Relaxed structures from a DFT study of HfO2 (P21/c); baddeleyite structure, axes a < b < c, β = 100°, in tension along [010]

They can include metastable forms, forms that only their symmetry keeps from distorting, and reference structures, such as a clean host or a free molecule. Many lattices were held, and may come from another functional.

The crystal (HfO2), relaxed in r2SCAN with its tensile strain held at 1% and its other strains free:
{"group": "P2_1/c", "cell": {"a": 5.086, "b": 5.232, "c": 5.255, "beta": 99.32}, "sites": [["Hf", "4e", 0.2232, 0.5422, 0.2917], ["O", "4e", 0.0526, 0.2411, 0.5197], ["O", "4e", 0.4264, 0.6587, 0.6623]]}

The crystal (HfO2), relaxed in r2SCAN with its tensile strain held at 2.5% and its other strains free:
{"group": "P2_1/c", "cell": {"a": 5.052, "b": 5.31, "c": 5.219, "beta": 99.06}, "sites": [["Hf", "4e", 0.2228, 0.5429, 0.2909], ["O", "4e", 0.0532, 0.2398, 0.5189], ["O", "4e", 0.4236, 0.6527, 0.6677]]}

The crystal (HfO2), relaxed in r2SCAN with its tensile strain held at 5% and its other strains free:
{"group": "P2_1/c", "cell": {"a": 4.997, "b": 5.439, "c": 5.17, "beta": 98.68}, "sites": [["Hf", "4e", 0.2224, 0.5445, 0.2892], ["O", "4e", 0.0538, 0.2377, 0.5185], ["O", "4e", 0.4202, 0.646, 0.6739]]}

The crystal (HfO2), relaxed in r2SCAN with its tensile strain held at 7.5% and its other strains free:
{"group": "P2_1/c", "cell": {"a": 4.947, "b": 5.569, "c": 5.138, "beta": 98.49}, "sites": [["Hf", "4e", 0.222, 0.5472, 0.7874], ["O", "4e", 0.0538, 0.2354, 0.0201], ["O", "4e", 0.4188, 0.6426, 0.1766]]}

The crystal (HfO2), relaxed in r2SCAN with its tensile strain held at 10% and its other strains free:
{"group": "P2_1/c", "cell": {"a": 4.904, "b": 5.698, "c": 5.126, "beta": 98.6}, "sites": [["Hf", "4e", 0.2219, 0.5523, 0.7851], ["O", "4e", 0.0525, 0.2314, 0.0248], ["O", "4e", 0.4185, 0.6403, 0.1767]]}

The crystal (HfO2), relaxed in r2SCAN with its tensile strain held at 8.75% and its other strains free:
{"group": "P2_1/c", "cell": {"a": 4.925, "b": 5.633, "c": 5.13, "beta": 98.52}, "sites": [["Hf", "4e", 0.222, 0.5496, 0.2863], ["O", "4e", 0.0532, 0.2335, 0.5222], ["O", "4e", 0.4185, 0.6413, 0.677]]}

The crystal (HfO2), relaxed in r2SCAN with its tensile strain held at 11.25% and its other strains free:
{"group": "P2_1/c", "cell": {"a": 4.893, "b": 5.763, "c": 5.146, "beta": 98.98}, "sites": [["Hf", "4e", 0.2226, 0.5581, 0.2826], ["O", "4e", 0.0494, 0.2274, 0.5319], ["O", "4e", 0.4209, 0.6415, 0.6739]]}

The crystal (HfO2), relaxed in r2SCAN with its tensile strain held at 11.56% and its other strains free:
{"group": "P2_1/c", "cell": {"a": 4.893, "b": 5.779, "c": 5.157, "beta": 99.15}, "sites": [["Hf", "4e", 0.223, 0.56, 0.2819], ["O", "4e", 0.0482, 0.2261, 0.5346], ["O", "4e", 0.422, 0.6421, 0.6727]]}

The crystal (HfO2), relaxed in r2SCAN with its tensile strain held at 10.89% and its other strains free:
{"group": "P2_1/c", "cell": {"a": 4.896, "b": 5.744, "c": 5.137, "beta": 98.83}, "sites": [["Hf", "4e", 0.2224, 0.556, 0.2835], ["O", "4e", 0.0504, 0.2288, 0.5292], ["O", "4e", 0.4201, 0.641, 0.6752]]}

The crystal (HfO2), relaxed in PBEsol with its tensile strain held at 1% and its other strains free:
{"group": "P2_1/c", "cell": {"a": 5.073, "b": 5.229, "c": 5.239, "beta": 99.43}, "sites": [["Hf", "4e", 0.2224, 0.5431, 0.7916], ["O", "4e", 0.0534, 0.2408, 0.0187], ["O", "4e", 0.4258, 0.6567, 0.1641]]}

The crystal (HfO2), relaxed in PBEsol with its tensile strain held at 2.5% and its other strains free:
{"group": "P2_1/c", "cell": {"a": 5.037, "b": 5.307, "c": 5.204, "beta": 99.14}, "sites": [["Hf", "4e", 0.2221, 0.5438, 0.2908], ["O", "4e", 0.0541, 0.2395, 0.5182], ["O", "4e", 0.423, 0.6513, 0.6689]]}

The crystal (HfO2), relaxed in PBEsol with its tensile strain held at 5% and its other strains free:
{"group": "P2_1/c", "cell": {"a": 4.981, "b": 5.437, "c": 5.157, "beta": 98.75}, "sites": [["Hf", "4e", 0.2217, 0.5452, 0.2892], ["O", "4e", 0.0549, 0.2376, 0.5181], ["O", "4e", 0.4199, 0.6455, 0.6742]]}

The crystal (HfO2), relaxed in PBEsol with its tensile strain held at 7.5% and its other strains free:
{"group": "P2_1/c", "cell": {"a": 4.927, "b": 5.566, "c": 5.121, "beta": 98.47}, "sites": [["Hf", "4e", 0.2213, 0.5476, 0.2873], ["O", "4e", 0.0554, 0.2352, 0.5193], ["O", "4e", 0.4177, 0.6416, 0.6775]]}

The crystal (HfO2), relaxed in PBEsol with its tensile strain held at 10% and its other strains free:
{"group": "P2_1/c", "cell": {"a": 4.88, "b": 5.695, "c": 5.106, "beta": 98.49}, "sites": [["Hf", "4e", 0.2211, 0.5523, 0.285], ["O", "4e", 0.0547, 0.2313, 0.5236], ["O", "4e", 0.417, 0.6393, 0.6779]]}

The crystal (HfO2), relaxed in PBEsol with its tensile strain held at 8.75% and its other strains free:
{"group": "P2_1/c", "cell": {"a": 4.903, "b": 5.631, "c": 5.112, "beta": 98.47}, "sites": [["Hf", "4e", 0.2212, 0.5497, 0.2862], ["O", "4e", 0.0551, 0.2333, 0.5212], ["O", "4e", 0.4172, 0.6402, 0.678]]}

The crystal (HfO2), relaxed in PBEsol with its tensile strain held at 11.87% and its other strains free:
{"group": "P2_1/c", "cell": {"a": 4.869, "b": 5.792, "c": 5.146, "beta": 99.17}, "sites": [["Hf", "4e", 0.2224, 0.5614, 0.2814], ["O", "4e", 0.0493, 0.2251, 0.5354], ["O", "4e", 0.4218, 0.6419, 0.6725]]}

The crystal (HfO2), relaxed in PBEsol with its tensile strain held at 11.25% and its other strains free:
{"group": "P2_1/c", "cell": {"a": 4.867, "b": 5.76, "c": 5.121, "beta": 98.8}, "sites": [["Hf", "4e", 0.2784, 0.0572, 0.2169], ["O", "4e", 0.0808, 0.1402, 0.8244], ["O", "4e", 0.4479, 0.7278, 0.9704]]}

The crystal (HfO2), relaxed in RPBE with its tensile strain held at 1% and its other strains free:
{"group": "P2_1/c", "cell": {"a": 5.181, "b": 5.29, "c": 5.373, "beta": 99.66}, "sites": [["Hf", "4e", 0.2246, 0.5444, 0.2913], ["O", "4e", 0.0496, 0.242, 0.5247], ["O", "4e", 0.4327, 0.67, 0.6522]]}

The crystal (HfO2), relaxed in RPBE with its tensile strain held at 2.5% and its other strains free:
{"group": "P2_1/c", "cell": {"a": 5.152, "b": 5.369, "c": 5.343, "beta": 99.54}, "sites": [["Hf", "4e", 0.2241, 0.5457, 0.7907], ["O", "4e", 0.0497, 0.2406, 0.0241], ["O", "4e", 0.4304, 0.6639, 0.1572]]}

The crystal (HfO2), relaxed in RPBE with its tensile strain held at 5% and its other strains free:
{"group": "P2_1/c", "cell": {"a": 5.108, "b": 5.5, "c": 5.307, "beta": 99.42}, "sites": [["Hf", "4e", 0.2237, 0.5489, 0.289], ["O", "4e", 0.049, 0.2378, 0.5249], ["O", "4e", 0.4283, 0.6574, 0.6625]]}

The crystal (HfO2), relaxed in RPBE with its tensile strain held at 6.25% and its other strains free:
{"group": "P2_1/c", "cell": {"a": 5.089, "b": 5.565, "c": 5.298, "beta": 99.49}, "sites": [["Hf", "4e", 0.2238, 0.5516, 0.2876], ["O", "4e", 0.0478, 0.2359, 0.5276], ["O", "4e", 0.4283, 0.6555, 0.6634]]}

The crystal (HfO2), relaxed in RPBE with its tensile strain held at 7.81% and its other strains free:
{"group": "P2_1/c", "cell": {"a": 5.085, "b": 5.647, "c": 5.328, "beta": 100.11}, "sites": [["Hf", "4e", 0.2252, 0.5594, 0.7831], ["O", "4e", 0.0425, 0.231, 0.0387], ["O", "4e", 0.4317, 0.6566, 0.1599]]}

The crystal (HfO2), relaxed in RPBE with its tensile strain held at 7.19% and its other strains free:
{"group": "P2_1/c", "cell": {"a": 5.08, "b": 5.615, "c": 5.302, "beta": 99.67}, "sites": [["Hf", "4e", 0.2242, 0.555, 0.2858], ["O", "4e", 0.0459, 0.2337, 0.5317], ["O", "4e", 0.4291, 0.6549, 0.6628]]}

The crystal (HfO2), relaxed in RPBE with its tensile strain held at 7.5% and its other strains free:
{"group": "P2_1/c", "cell": {"a": 5.079, "b": 5.631, "c": 5.308, "beta": 99.78}, "sites": [["Hf", "4e", 0.2245, 0.5564, 0.785], ["O", "4e", 0.0449, 0.2328, 0.0336], ["O", "4e", 0.4299, 0.6553, 0.1622]]}
